Relaxed structures: amorphous C90Si10 at 2.062 g/cm³

A learned potential made each cell by melting and quenching, and DFT then relaxed it at 0 K.

A cell of the glass, at a fixed density (C90Si10), relaxed in r2SCAN+rVV10:
100
Lattice="10.3125 0 0 0 10.3125 0 0 0 10.3125" pbc="T T T"
C 10.215 5.04 0.143
C 9.105 9.462 0.247
C 6.59 5.966 0.383
C 2.285 8.825 0.383
C 7.841 5.346 0.55
Si 3.741 7.493 0.452
C 9.871 1.299 0.855
C 2.38 3.901 0.897
Si 5.293 4.727 1.013
C 1.346 9.31 1.304
Si 1.287 0.968 1.411
C 6.656 3.483 1.413
C 7.897 4.152 1.382
C 0.017 4.339 1.375
C 3.682 3.506 1.611
Si 4.559 1.74 1.736
C 6.405 2.14 1.68
C 1.266 3.821 1.738
C 9.276 9.108 1.697
C 8.911 1.57 1.798
C 7.432 1.167 1.908
C 9.126 3.829 2.011
C 0.256 8.781 2.165
C 3.787 6.755 2.254
C 4.354 5.496 2.437
C 7.114 10.223 2.524
C 9.367 2.632 2.748
C 8.223 9.241 2.681
C 3.59 4.328 2.923
C 2.709 7.2 3.001
C 1.485 3.268 3.105
C 4.589 0.474 3.163
C 1.465 1.683 3.193
C 5.867 10.048 3.305
C 0.446 8.245 3.472
C 1.723 7.655 3.573
C 0.275 2.548 3.654
C 2.543 4.094 3.804
C 8.39 8.545 3.948
C 3.45 0.225 4.062
C 2.152 0.868 4.24
C 6.001 9.039 4.348
C 9.691 8.152 4.4
C 7.167 8.263 4.685
C 3.636 9.507 4.996
C 10.3 2.571 5.15
C 2.366 4.644 5.143
C 4.859 8.838 5.128
C 1.37 0.57 5.42
C 10.129 5.035 5.557
C 7 7.128 5.596
C 9.581 3.721 5.68
C 9.282 6.126 5.655
C 9.832 7.477 5.746
C 1.268 5.2 5.782
C 7.899 6.003 5.794
C 0.399 1.533 5.949
C 2.686 8.969 5.898
C 4.765 7.912 6.143
C 1.487 9.659 6.164
C 8.329 3.598 6.343
C 7.459 4.739 6.325
C 5.778 6.982 6.309
C 3.393 7.959 6.733
Si 3.139 4.426 6.805
C 6.161 4.633 6.887
C 5.433 5.818 7.035
C 10.216 7.887 7.022
C 7.95 2.419 7.126
C 4.222 3.017 7.172
C 5.608 3.317 7.172
C 1.748 5.737 7.211
C 0.555 9.155 7.21
C 3.009 6.667 7.263
C 0.011 1.373 7.351
C 6.563 2.229 7.458
C 4.115 5.787 7.629
C 8.984 1.62 7.765
C 5.878 1.08 7.966
Si 4.043 1.42 7.979
C 10.069 6.898 8.246
Si 3.65 9.466 8.17
C 0.779 5.937 8.348
C 6.324 10.148 8.449
Si 0.703 0.032 8.608
C 8.623 0.809 8.922
C 7.679 10.097 8.875
C 5.33 9.195 8.962
C 8.963 6.794 9.238
Si 3.826 5.411 9.491
C 7.824 7.64 9.489
C 2.418 9.732 9.518
C 0.989 5.144 9.564
C 8.145 9.021 9.663
C 2.248 4.576 9.949
C 5.397 8.108 9.876
C 9.62 0.411 9.976
C 6.577 7.216 10.032
Si 3.131 1.104 10.214
C 9 5.707 10.154

A cell of the glass, at a fixed density (C90Si10), relaxed in r2SCAN+rVV10:
100
Lattice="10.3125 0 0 0 10.3125 0 0 0 10.3125" pbc="T T T"
Si 3.591 7.991 0.003
C 3.065 0.334 0.146
C 4.4 0.758 0.239
C 5.799 2.923 0.277
C 2.448 9.337 0.258
C 6.352 6.713 0.36
C 5.413 10.085 0.607
C 6.459 5.285 0.707
C 5.105 8.715 0.764
C 6.779 0.047 0.853
C 8.991 7.569 1.15
C 6.833 2.538 1.191
C 7.348 1.23 1.309
C 0.816 6.6 1.257
Si 2.58 6.373 1.381
C 6.121 7.822 1.351
Si 7.775 8.876 1.392
C 6.949 4.85 1.929
C 10.149 7.423 1.938
C 8.574 1.033 2.043
C 7.458 3.53 1.968
C 8.923 10.022 2.284
C 9.292 2.039 2.667
C 8.621 3.282 2.76
C 10.057 9.755 2.999
C 10.285 8.287 3.165
Si 5.943 7.535 3.261
C 0.19 1.863 3.392
Si 3.805 6.384 3.418
C 0.562 0.52 3.558
C 9.251 4.148 3.622
Si 6.914 5.525 3.653
Si 0.772 3.768 4.081
C 8.69 5.356 4.053
C 1.73 0.14 4.325
C 3.3 2.326 4.31
C 2.659 3.577 4.311
C 9.678 6.217 4.442
C 9.622 7.702 4.427
C 0.821 8.051 4.358
C 2.908 0.903 4.503
C 4.736 2.362 4.479
C 3.685 4.76 4.631
C 0.686 5.665 4.568
C 1.491 6.769 4.584
C 6.931 8.638 4.641
C 1.75 9.112 4.747
C 5.21 1.151 4.895
Si 5.488 3.967 4.888
C 2.87 7.045 4.938
C 7.279 10.109 4.91
C 4.08 0.23 5.02
C 6.604 0.968 5.19
C 8.517 8.333 5.192
C 2.879 8.497 5.26
C 8.516 9.809 5.483
C 4.011 9.25 5.57
C 3.351 5.838 5.654
C 7.347 2 5.894
C 6.243 8.29 5.91
C 6.775 3.285 6.203
C 5.011 8.574 6.376
C 9.018 0.244 6.524
C 8.593 1.621 6.536
C 8.35 7.703 6.54
C 3.296 5.862 6.982
C 7.063 7.831 6.977
C 9.397 2.585 7.212
C 7.437 4.053 7.17
C 8.845 3.868 7.447
C 9.42 7.478 7.486
C 2.833 7.065 7.733
C 9.774 10.07 7.655
C 1.776 4.202 7.842
C 3.142 4.61 7.758
C 0.693 5.148 7.836
C 4.96 8.152 7.796
C 0.288 2.136 7.921
C 9.633 4.965 7.931
Si 1.035 6.972 7.852
C 6.744 4.995 8.039
C 9.869 8.75 8.139
C 6.282 7.842 8.229
C 0.223 0.766 8.343
C 1.456 2.879 8.281
C 4.194 3.988 8.509
C 8.955 6.207 8.471
C 3.754 7.837 8.457
C 7.487 5.986 8.632
C 5.5 4.537 8.777
C 2.466 2.318 9.117
C 0.464 8.323 9.199
C 3.779 2.836 9.293
C 6.665 6.996 9.328
C 1.052 0.375 9.373
C 2.141 1.152 9.771
C 1.261 9.351 9.829
C 4.702 2.119 10.119
C 5.93 4.26 10.131
Si 9.919 6.88 10.108

A cell of the glass, at a fixed density (C90Si10), relaxed in r2SCAN+rVV10:
100
Lattice="10.3125 0 0 0 10.3125 0 0 0 10.3125" pbc="T T T"
Si 9.917 2.414 0.169
C 5.769 2.365 0.444
C 8.652 1.082 0.466
C 8.81 10.055 0.535
C 4.665 1.361 0.565
C 2.269 2.188 0.906
C 0.462 8.688 0.856
C 5.706 0.198 1.052
C 7.171 5.898 1.078
C 2.793 7.891 1.133
C 5.107 7.21 1.344
C 1.017 2.754 1.365
C 9.627 9.265 1.432
C 3.552 1.922 1.486
Si 5.267 3.707 1.545
Si 8.096 4.274 1.473
C 1.515 8.188 1.642
C 6.182 6.527 1.977
C 3.909 7.622 2.018
C 6.222 0.245 2.413
C 0.609 3.487 2.445
C 9.629 4.137 2.487
C 6.761 3.701 2.685
C 9.3 8.984 2.737
C 4.123 2.306 2.784
C 1.293 8.077 3.005
Si 5.98 1.93 3.285
C 6.215 6.123 3.386
C 3.74 7.811 3.417
C 6.837 9.595 3.442
C 6.984 4.871 3.545
C 0.018 8.336 3.475
C 8.162 9.214 3.642
C 1.119 3.448 3.807
C 9.379 4.449 3.808
C 2.384 7.842 3.906
C 3.502 2.533 4.049
C 8.162 4.889 4.346
C 2.164 2.832 4.457
C 5.655 6.715 4.513
C 4.841 8.033 4.478
C 0.134 4.019 4.617
C 5.922 9.204 4.562
C 10.013 8.411 4.837
C 8.716 8.88 4.994
C 5.691 2.239 5.243
C 2.04 7.84 5.241
C 4.275 2.435 5.266
C 8.104 5.103 5.721
C 0.836 8.488 5.695
C 5.719 5.985 5.791
C 2.048 2.655 5.896
C 4.263 8.176 5.863
C 6.049 9.543 5.925
C 10.297 3.898 5.983
C 8.401 9.507 6.219
C 6.531 2.505 6.325
C 6.847 5.348 6.285
C 3.012 7.571 6.316
C 3.368 2.418 6.388
C 7.226 10.118 6.544
C 0.833 2.961 6.627
C 9.208 4.661 6.555
C 4.596 5.717 6.659
C 4.977 8.928 6.731
C 3.29 6.2 6.793
C 0.998 9.351 6.763
Si 7.643 1.463 7.336
Si 6.367 3.979 7.464
C 4.718 4.592 7.524
Si 9.736 9.865 7.475
C 9.495 1.416 7.559
Si 2.504 8.841 7.643
C 2.597 5.309 7.653
C 0.345 2.198 7.818
C 3.432 2.69 7.822
C 9.248 5.114 7.875
C 3.47 4.179 7.959
C 1.35 5.457 8.146
C 4.411 9.074 8.165
C 0.17 5.328 8.456
C 3.277 1.834 8.915
Si 7.86 4.887 9.01
C 9.579 8.844 9.032
C 0.89 2.16 9.148
C 4.928 10.139 9.111
C 1.821 8.454 9.258
C 4.214 7.997 9.423
C 4.211 0.916 9.498
C 7.018 8.842 9.717
C 2.15 2.117 9.761
Si 7.371 2.059 9.778
C 6.589 7.536 9.766
C 0.54 8.711 9.757
C 8.409 9.175 9.767
C 8.456 3.563 10.14
C 7.305 6.3 10.071
C 2.926 8.079 10.057
C 5.959 9.843 10.124
C 5.211 7.47 10.217

A cell of the glass, at a fixed density (C90Si10), relaxed in r2SCAN+rVV10:
100
Lattice="10.3125 0 0 0 10.3125 0 0 0 10.3125" pbc="T T T"
C 7.402 8.322 0.017
C 4.016 3.976 0.096
C 3.02 7.205 0.278
C 5.036 8.619 0.537
C 1.976 6.203 0.702
C 6.49 8.955 0.79
C 8.349 0.311 0.904
C 4.255 7.491 0.929
C 6.545 4.62 1.336
C 0.863 6.848 1.278
C 7.751 4.39 1.39
C 7.209 10.1 1.476
C 10.064 2.232 1.647
Si 4.752 4.817 1.643
C 9.262 0.937 1.981
C 4.45 6.621 2.115
C 0.965 8.009 2.11
C 1.014 2.083 2.429
Si 9.129 3.676 2.361
C 10.132 8.919 2.381
C 0.092 10.266 2.362
C 1.347 0.707 2.569
C 2.112 8.353 2.654
C 7.189 0.111 2.923
C 2.678 0.336 2.98
C 8.163 1.234 3.003
C 1.835 3.112 2.956
C 3.049 9.229 3.118
C 3.588 1.405 3.193
C 3.164 2.75 3.161
Si 8.467 8.395 3.157
C 7.965 2.532 3.341
C 0.027 4.824 3.26
C 5.038 1.394 3.363
C 4.269 3.741 3.357
C 4.359 7.119 3.409
C 5.817 0.26 3.502
C 5.468 2.789 3.5
C 1.389 4.416 3.464
C 8.472 6.473 3.531
C 4.217 8.615 3.623
C 6.75 3.208 3.725
C 9.889 6.02 3.832
C 7.564 5.598 3.889
C 5.328 9.345 4.139
C 6.898 4.551 4.369
C 2.249 5.134 4.357
C 3.797 4.827 4.488
C 4.498 6.226 4.56
C 0.385 6.704 4.805
C 9.033 8.593 4.863
C 1.657 6.157 5.189
C 6.002 8.994 5.294
C 10.134 7.855 5.439
C 6.376 4.389 5.706
C 5.202 6.57 5.713
C 8.438 9.36 5.812
C 7.029 9.855 6.015
C 5.723 7.859 6.123
Si 4.302 4.072 6.293
C 6.674 0.98 6.54
Si 6.414 2.783 6.545
C 5.688 5.428 6.548
C 0.031 8.301 6.795
Si 2.264 6.505 6.95
C 9.144 9.155 7.053
C 6.18 8.077 7.438
C 6.886 9.419 7.535
C 0.975 7.742 7.649
C 6.459 0.51 7.831
C 6.359 5.683 7.832
C 8.298 9.387 8.089
C 7.018 3.248 8.301
C 6.443 7.005 8.327
Si 9.034 2.682 8.436
C 7.186 4.703 8.422
C 8.394 5.156 8.982
C 6.081 1.116 9.057
C 9.571 4.298 9.069
C 6.089 2.534 9.229
C 0.98 8.027 9.156
C 7.32 7.229 9.427
C 8.443 6.444 9.515
C 2.231 0.234 9.632
C 0.232 9.271 9.595
C 0.819 0.169 9.738
C 4.965 0.544 9.737
C 0.353 4.991 9.709
C 2.418 8.123 9.707
C 3.035 9.396 9.652
C 2.773 1.504 9.891
C 1.945 2.631 9.881
C 4.829 2.892 9.898
Si 8.764 9.455 9.864
C 4.14 1.64 9.954
C 4.411 9.561 10.007
Si 0.188 1.94 10.083
Si 10.172 6.693 10.074
C 2.574 3.852 10.169
C 1.649 4.962 10.25
